Relaxed surfaces of Pd2HfZr2 (P4/nmm)

Miller indices refer to the conventional cell with roughly a = 3.3 Å, c = 16.9 Å. A slab's termination, or an adsorbate's site, needn't be the most stable one. Unless it was free, the lattice is the bulk crystal's, which may come from another functional.

A (001) slab (2 Hf, 4 Pd and 4 Zr atoms), relaxed in r2SCAN:
10
Lattice="3.3531 0 0 0 3.3531 0 0 0 30.5046" pbc="T T F"
Pd 2.515 2.515 7.512
Hf 0.838 0.838 8.87
Zr 2.515 2.515 10.868
Pd 0.838 0.838 12.596
Zr 2.515 2.515 14.244
Zr 0.838 0.838 16.261
Pd 2.515 2.515 17.908
Zr 0.838 0.838 19.637
Hf 2.515 2.515 21.635
Pd 0.838 0.838 22.992

A (001) slab with H added as an adsorbate (1 H, 8 Hf, 16 Pd and 16 Zr atoms), relaxed in r2SCAN with the first 20 atoms held:
41
Lattice="6.7062 0 0 0 6.7062 0 0 0 30.5046" pbc="T T F"
Pd 2.515 2.515 6.262
Pd 5.868 2.515 6.262
Pd 2.515 5.868 6.262
Pd 5.868 5.868 6.262
Hf 0.838 0.838 7.62
Hf 4.191 0.838 7.62
Hf 0.838 4.191 7.62
Hf 4.191 4.191 7.62
Zr 2.515 2.515 9.618
Zr 5.868 2.515 9.618
Zr 2.515 5.868 9.618
Zr 5.868 5.868 9.618
Pd 0.838 0.838 11.346
Pd 4.191 0.838 11.346
Pd 0.838 4.191 11.346
Pd 4.191 4.191 11.346
Zr 2.515 2.515 12.994
Zr 5.868 2.515 12.994
Zr 2.515 5.868 12.994
Zr 5.868 5.868 12.994
Zr 0.839 0.845 15.018
Zr 4.191 0.842 15.006
Zr 0.839 4.185 15.018
Zr 4.191 4.187 15.006
Pd 2.533 5.868 16.619
Pd 5.85 5.868 16.616
Pd 2.542 2.515 16.681
Pd 5.842 2.515 16.681
Zr 0.838 0.808 18.374
Zr 4.193 0.799 18.384
Zr 0.838 4.221 18.374
Zr 4.193 4.23 18.384
Hf 2.527 2.515 20.303
Hf 5.857 2.515 20.308
Hf 2.48 5.868 20.425
Hf 5.903 5.868 20.428
Pd 4.19 0.847 21.713
Pd 0.84 1.057 21.74
Pd 0.84 3.972 21.74
Pd 4.19 4.182 21.713
H 0.821 2.515 22.855

A (001) slab with H added as an adsorbate (1 H, 8 Hf, 16 Pd and 16 Zr atoms), relaxed in r2SCAN with the first 20 atoms held:
41
Lattice="6.7062 0 0 0 6.7062 0 0 0 30.5046" pbc="T T F"
Pd 2.515 2.515 6.262
Pd 5.868 2.515 6.262
Pd 2.515 5.868 6.262
Pd 5.868 5.868 6.262
Hf 0.838 0.838 7.62
Hf 4.191 0.838 7.62
Hf 0.838 4.191 7.62
Hf 4.191 4.191 7.62
Zr 2.515 2.515 9.618
Zr 5.868 2.515 9.618
Zr 2.515 5.868 9.618
Zr 5.868 5.868 9.618
Pd 0.838 0.838 11.346
Pd 4.191 0.838 11.346
Pd 0.838 4.191 11.346
Pd 4.191 4.191 11.346
Zr 2.515 2.515 12.994
Zr 5.868 2.515 12.994
Zr 2.515 5.868 12.994
Zr 5.868 5.868 12.994
Zr 0.839 0.838 15.021
Zr 4.192 0.838 15.013
Zr 0.84 4.191 15.013
Zr 4.192 4.191 14.995
Pd 5.846 2.54 16.647
Pd 5.846 5.843 16.647
Pd 2.543 2.539 16.652
Pd 2.543 5.844 16.652
Zr 0.842 0.838 18.357
Zr 4.199 0.838 18.376
Zr 0.842 4.191 18.376
Zr 4.199 4.191 18.392
Hf 2.511 2.505 20.359
Hf 5.885 2.504 20.366
Hf 2.511 5.878 20.359
Hf 5.885 5.879 20.366
Pd 0.853 0.838 21.71
Pd 4.192 0.838 21.709
Pd 0.849 4.191 21.709
Pd 4.195 4.191 21.726
H 0.866 0.838 23.318

A (001) slab with H added as an adsorbate (1 H, 8 Hf, 16 Pd and 16 Zr atoms), relaxed in r2SCAN with the first 20 atoms held:
41
Lattice="6.7062 0 0 0 6.7062 0 0 0 30.5046" pbc="T T F"
Pd 2.515 2.515 6.262
Pd 5.868 2.515 6.262
Pd 2.515 5.868 6.262
Pd 5.868 5.868 6.262
Hf 0.838 0.838 7.62
Hf 4.191 0.838 7.62
Hf 0.838 4.191 7.62
Hf 4.191 4.191 7.62
Zr 2.515 2.515 9.618
Zr 5.868 2.515 9.618
Zr 2.515 5.868 9.618
Zr 5.868 5.868 9.618
Pd 0.838 0.838 11.346
Pd 4.191 0.838 11.346
Pd 0.838 4.191 11.346
Pd 4.191 4.191 11.346
Zr 2.515 2.515 12.994
Zr 5.868 2.515 12.994
Zr 2.515 5.868 12.994
Zr 5.868 5.868 12.994
Zr 0.842 0.842 15.019
Zr 4.191 0.84 15.012
Zr 0.84 4.191 15.012
Zr 4.19 4.19 15.003
Pd 5.859 5.859 16.608
Pd 2.529 2.529 16.671
Pd 5.862 2.519 16.657
Pd 2.519 5.862 16.657
Zr 0.825 0.825 18.378
Zr 4.207 0.823 18.382
Zr 0.823 4.207 18.382
Zr 4.214 4.214 18.383
Hf 2.528 2.528 20.339
Hf 5.87 2.503 20.367
Hf 2.503 5.87 20.367
Hf 5.871 5.871 20.428
Pd 0.913 0.913 21.714
Pd 4.131 0.851 21.723
Pd 0.851 4.131 21.723
Pd 4.197 4.197 21.73
H 2.093 2.093 22.456
